Relaxed structures: P42/mnm TaO2(100) on Fm-3m HfO2(111)

6 cells of TaO2(100) on 7 of HfO2(111), with [013] along [2-31]; the film is strained by −4.7% and −4.8% in the plane and +5.1% along its normal. The learned potential PET-MAD placed the film on the substrate, for up to three pairs of terminations. DFT then relaxed up to 6 Å on each side of the interface, with the rest of the substrate held and the rest of the film rigid, and the same atoms of each slab alone.

The interface (49 Hf, 158 O and 30 Ta atoms), relaxed in r2SCAN+rVV10:
237
Lattice="-1.7812 9.2553 0 -7.1247 -6.1702 0 0 0 48" pbc="T T F"
O -7.123 -4.114 7.45
O -5.342 -1.029 7.45
O -1.779 -1.029 7.45
O -7.123 2.056 7.45
O -3.56 2.056 7.45
O -5.342 5.142 7.45
O -1.779 5.141 7.45
Hf -5.346 -3.091 8.248
Hf -7.128 -0.006 8.248
Hf -3.565 -0.006 8.248
Hf -5.346 3.079 8.248
Hf -1.784 3.079 8.248
Hf -3.565 6.164 8.248
Hf -1.784 9.249 8.248
O -7.124 -2.058 8.981
O -3.561 -2.058 8.981
O -5.343 1.027 8.981
O -1.78 1.027 8.981
O -7.124 4.112 8.981
O -3.561 4.112 8.981
O -1.78 7.197 8.981
O -5.343 -3.087 10.382
O -7.125 -0.002 10.382
O -3.562 -0.002 10.382
O -5.343 3.083 10.382
O -1.781 3.083 10.382
O -3.562 6.168 10.382
O -1.781 9.254 10.382
Hf -7.131 -2.059 11.124
Hf -3.568 -2.059 11.124
Hf -5.35 1.026 11.124
Hf -1.787 1.026 11.124
Hf -7.131 4.111 11.124
Hf -3.568 4.111 11.124
Hf -1.787 7.197 11.124
O -7.125 -4.115 11.852
O -5.344 -1.03 11.852
O -1.781 -1.03 11.852
O -7.125 2.055 11.852
O -3.563 2.055 11.852
O -5.344 5.14 11.852
O -1.782 5.14 11.852
O -7.125 -2.057 13.319
O -3.562 -2.057 13.319
O -5.343 1.028 13.319
O -1.781 1.028 13.319
O -7.125 4.114 13.319
O -3.562 4.114 13.319
O -1.781 7.199 13.319
Hf -7.125 -4.114 14.047
Hf -5.343 -1.028 14.047
Hf -1.781 -1.028 14.047
Hf -7.125 2.057 14.047
Hf -3.562 2.057 14.047
Hf -5.343 5.142 14.047
Hf -1.781 5.142 14.047
O -5.343 -3.085 14.774
O -7.125 0 14.774
O -3.562 0 14.774
O 0 0 14.774
O -5.343 3.085 14.774
O -1.781 3.085 14.774
O -3.562 6.17 14.774
O -7.125 -4.114 16.228
O -5.343 -1.028 16.228
O -1.781 -1.028 16.228
O -7.125 2.057 16.228
O -3.562 2.057 16.228
O -5.343 5.142 16.228
O -1.781 5.142 16.228
Hf -5.343 -3.085 16.955
Hf -7.125 0 16.955
Hf -3.562 0 16.955
Hf 0 0 16.955
Hf -5.343 3.085 16.955
Hf -1.781 3.085 16.955
Hf -3.562 6.17 16.955
O -7.125 -2.057 17.683
O -3.562 -2.057 17.683
O -5.343 1.028 17.683
O -1.781 1.028 17.683
O -7.125 4.114 17.683
O -3.562 4.114 17.683
O -1.781 7.199 17.683
O -5.343 -3.085 19.137
O -7.125 0 19.137
O -3.562 0 19.137
O 0 0 19.137
O -5.343 3.085 19.137
O -1.781 3.085 19.137
O -3.562 6.17 19.137
Hf -7.125 -2.057 19.864
Hf -3.562 -2.057 19.864
Hf -5.343 1.028 19.864
Hf -1.781 1.028 19.864
Hf -7.125 4.114 19.864
Hf -3.562 4.114 19.864
Hf -1.781 7.199 19.864
O -7.125 -4.114 20.591
O -5.343 -1.028 20.591
O -1.781 -1.028 20.591
O -7.125 2.057 20.591
O -3.562 2.057 20.591
O -5.343 5.142 20.591
O -1.781 5.142 20.591
O -3.497 -2.092 21.981
O -3.557 4.088 21.99
O -7.139 4.163 22.001
O -7.154 -2.103 22.124
O -1.73 1.021 22.116
O -5.352 1.085 22.107
O -1.824 7.206 22.105
Hf -5.356 5.167 22.641
Hf -1.795 -1.083 22.725
Hf -7.131 -4.092 22.846
Hf -5.399 -0.983 22.848
Hf -7.104 2.084 22.807
Hf -1.843 5.076 22.831
Hf -3.573 2.057 22.856
O -3.541 -0.127 23.372
O -7.169 0.012 23.45
O -5.215 -3.04 23.59
O -8.719 3.197 23.591
O -5.354 3.289 23.566
O -3.659 5.992 23.641
O -1.941 3.059 23.663
O -1.592 -1.019 24.823
O -3.983 1.682 24.923
O -7.148 -3.878 25.025
O -6.998 1.956 25.021
O -1.655 5.135 24.972
O -5.409 -0.745 25.055
Hf -3.355 -0.177 25.503
O -3.489 -2.342 25.627
Hf -7.123 -6.079 25.667
Hf -7.292 0.061 25.708
Hf -5.32 3.024 25.719
Hf -5.394 -2.921 25.789
Hf -3.399 6.137 25.844
O -6.754 4.396 25.902
Hf -1.7 3.156 26.049
O -3.646 4.075 25.968
O -1.806 1.04 26.198
O -1.827 7.289 26.408
O -7.041 -1.872 26.549
O -3.835 -0.369 27.498
O -5.407 2.097 27.512
O -8.283 3.203 27.684
O -1.956 4.8 27.751
O -4.25 6.116 27.809
O -5.277 -2.847 27.99
O -6.937 0.218 28.031
O -0.803 2.544 27.968
Ta -7.07 -1.758 28.586
Ta -3.661 -1.878 28.87
Ta -5.064 0.464 28.881
Ta -6.925 2.288 28.973
Ta -6.922 -4.799 29.134
Ta -2.975 5.531 29.33
O -6.883 4.123 29.841
O -3.555 7.348 29.766
O -3.523 -0.126 30
O -6.797 -3.128 30.079
O -5.28 2.019 30.128
O -1.375 4.73 30.054
O -6.189 -0.647 30.449
O -7.895 1.462 30.356
O -0.762 0.47 30.471
O -4.18 4.608 30.459
O -4.254 -2.561 30.561
O -2.663 2.373 30.777
Ta -2.486 7.836 31.506
Ta -7.931 -0.228 31.559
Ta -2.486 0.664 31.592
Ta -4.323 2.904 31.63
Ta -6.024 4.911 31.585
Ta -5.944 -2.361 31.697
O -2.479 -1.122 32.546
O -4.201 1.047 32.526
O -6.046 -4.148 32.566
O -7.753 -2.023 32.594
O -6.065 3.109 32.591
O -2.485 6.128 32.667
O -6.872 0.536 33.082
O -8.686 2.562 33.08
O -5.139 -1.55 33.224
O -1.575 1.487 33.15
O -3.377 3.556 33.238
O -5.162 5.637 33.208
Ta -6.931 -4.912 34.187
Ta -3.369 -1.826 34.187
Ta -5.15 0.23 34.187
Ta -6.931 2.287 34.187
Ta -1.588 3.315 34.187
Ta -3.369 5.372 34.187
O -6.922 -3.107 35.185
O -3.36 -0.022 35.185
O -5.141 2.035 35.185
O -6.922 4.092 35.185
O -1.579 5.12 35.185
O -3.36 7.177 35.185
O -4.236 -2.581 35.824
O -6.017 -0.524 35.824
O -0.674 0.504 35.824
O -7.798 1.533 35.824
O -2.455 2.561 35.824
O -4.236 4.618 35.824
Ta -6.047 -2.347 36.76
Ta -7.829 -0.29 36.76
Ta -2.485 0.738 36.76
Ta -4.266 2.795 36.76
Ta -6.047 4.851 36.76
Ta -2.485 7.936 36.76
O -6.115 -4.207 37.712
O -7.896 -2.15 37.712
O -2.553 -1.122 37.712
O -4.334 0.935 37.712
O -6.115 2.992 37.712
O -2.553 6.077 37.712
O -5.353 -1.752 38.593
O -7.134 0.305 38.593
O -1.791 1.333 38.593
O -3.572 3.39 38.593
O -5.353 5.447 38.593
O -1.791 8.532 38.593
Ta -6.99 -4.969 39.207
Ta -3.427 -1.884 39.207
Ta -5.208 0.173 39.207
Ta -6.99 2.23 39.207
Ta -1.646 3.258 39.207
Ta -3.427 5.315 39.207
O -7.507 -3.616 40.491
O -3.945 -0.531 40.491
O -5.726 1.526 40.491
O -7.507 3.583 40.491
O -2.164 4.611 40.491
O -3.945 6.668 40.491

The strained slab of P42/mnm TaO2(100) alone (60 O and 30 Ta atoms), relaxed in r2SCAN+rVV10:
90
Lattice="-1.7812 9.2553 0 -7.1247 -6.1702 0 0 0 26.88" pbc="T T F"
O -3.832 -0.463 6.97
O -7.043 -3.3 7.124
O -8.07 3.097 7.219
O -1.885 4.621 7.187
O -4.615 5.857 7.362
O -7.048 0.316 7.688
Ta -7.242 -1.665 8.165
Ta -3.342 -1.803 8.307
Ta -5.042 0.184 8.285
Ta -6.799 -4.718 8.389
Ta -6.858 2.165 8.414
Ta -3.121 5.279 8.429
O -3.252 7.112 9.144
O -6.893 4.123 9.226
O -3.343 -0.125 9.447
O -5.155 1.98 9.408
O -6.898 -3.083 9.542
O -1.484 5.104 9.544
O -0.7 0.511 9.707
O -4.165 4.493 9.824
O -4.174 -2.61 9.865
O -6.112 -0.645 9.965
O -7.725 1.564 9.957
O -2.538 2.425 10.194
Ta -2.308 0.676 10.985
Ta -4.215 2.863 11.026
Ta -5.92 4.917 10.984
Ta -2.369 7.976 10.959
Ta -5.807 -2.385 11.091
Ta -7.792 -0.146 11.126
O -4.089 1.056 11.948
O -5.919 -4.151 11.996
O -7.627 -1.979 12.027
O -2.374 -1.068 11.986
O -5.968 3.079 11.978
O -2.44 6.178 11.983
O -5.012 -1.502 12.614
O -6.786 0.535 12.625
O -1.443 1.554 12.598
O -8.581 2.591 12.586
O -3.266 3.616 12.617
O -5.029 5.669 12.604
Ta -6.809 -4.87 13.611
Ta -3.246 -1.785 13.611
Ta -5.027 0.272 13.611
Ta -6.808 2.329 13.611
Ta -1.465 3.357 13.611
Ta -3.246 5.414 13.611
O -6.799 -3.065 14.609
O -3.237 0.02 14.609
O -5.018 2.077 14.609
O -6.799 4.133 14.609
O -1.456 5.162 14.609
O -3.237 7.218 14.609
O -4.113 -2.539 15.248
O -5.894 -0.483 15.248
O -0.551 0.546 15.248
O -7.676 1.574 15.248
O -2.332 2.603 15.248
O -4.113 4.659 15.248
Ta -5.925 -2.306 16.184
Ta -7.706 -0.249 16.184
Ta -2.362 0.78 16.184
Ta -4.143 2.836 16.184
Ta -5.925 4.893 16.184
Ta -2.362 7.978 16.184
O -5.992 -4.165 17.136
O -7.774 -2.109 17.136
O -2.43 -1.08 17.136
O -4.211 0.977 17.136
O -5.992 3.033 17.136
O -2.43 6.118 17.136
O -5.231 -1.711 18.017
O -7.012 0.346 18.017
O -1.668 1.375 18.017
O -3.449 3.431 18.017
O -5.231 5.488 18.017
O -1.668 8.573 18.017
Ta -6.867 -4.927 18.631
Ta -3.305 -1.842 18.631
Ta -5.086 0.215 18.631
Ta -6.867 2.271 18.631
Ta -1.523 3.3 18.631
Ta -3.305 5.356 18.631
O -7.385 -3.574 19.916
O -3.822 -0.489 19.916
O -5.603 1.567 19.916
O -7.385 3.624 19.916
O -2.041 4.653 19.916
O -3.822 6.709 19.916
